Relaxed crystal structures

CsNa2BN2 (I4/mmm), relaxed in HSE06:
{"group": "I4/mmm", "cell": {"a": 4.491, "c": 9.927}, "sites": [["Cs", "2a", 0, 0, 0], ["Na", "4d", 0, 0.5, 0.25], ["B", "2b", 0, 0, 0.5], ["N", "4e", 0, 0, 0.3646]]}

Ba3B2N4 (P212121), relaxed in HSE06:
{"group": "P2_12_12_1", "cell": {"a": 4.253, "b": 11.06, "c": 14.744}, "sites": [["Ba", "4a", 0.1016, 0.1875, 0.3861], ["Ba", "4a", 0.146, 0.4626, 0.8295], ["Ba", "4a", 0.2247, 0.3444, 0.0931], ["B", "4a", 0.0916, 0.0006, 0.0209], ["B", "4a", 0.2349, 0.1423, 0.7614], ["N", "4a", 0.0684, 0.3993, 0.4949], ["N", "4a", 0.0936, 0.2471, 0.7427], ["N", "4a", 0.1461, 0.9658, 0.2834], ["N", "4a", 0.2108, 0.1114, 0.0364]]}

CsNa2BN2 (I4/mmm), relaxed in r2SCAN:
{"group": "I4/mmm", "cell": {"a": 4.502, "c": 9.831}, "sites": [["Cs", "2a", 0, 0, 0], ["Na", "4d", 0, 0.5, 0.25], ["B", "2b", 0, 0, 0.5], ["N", "4e", 0, 0, 0.363]]}
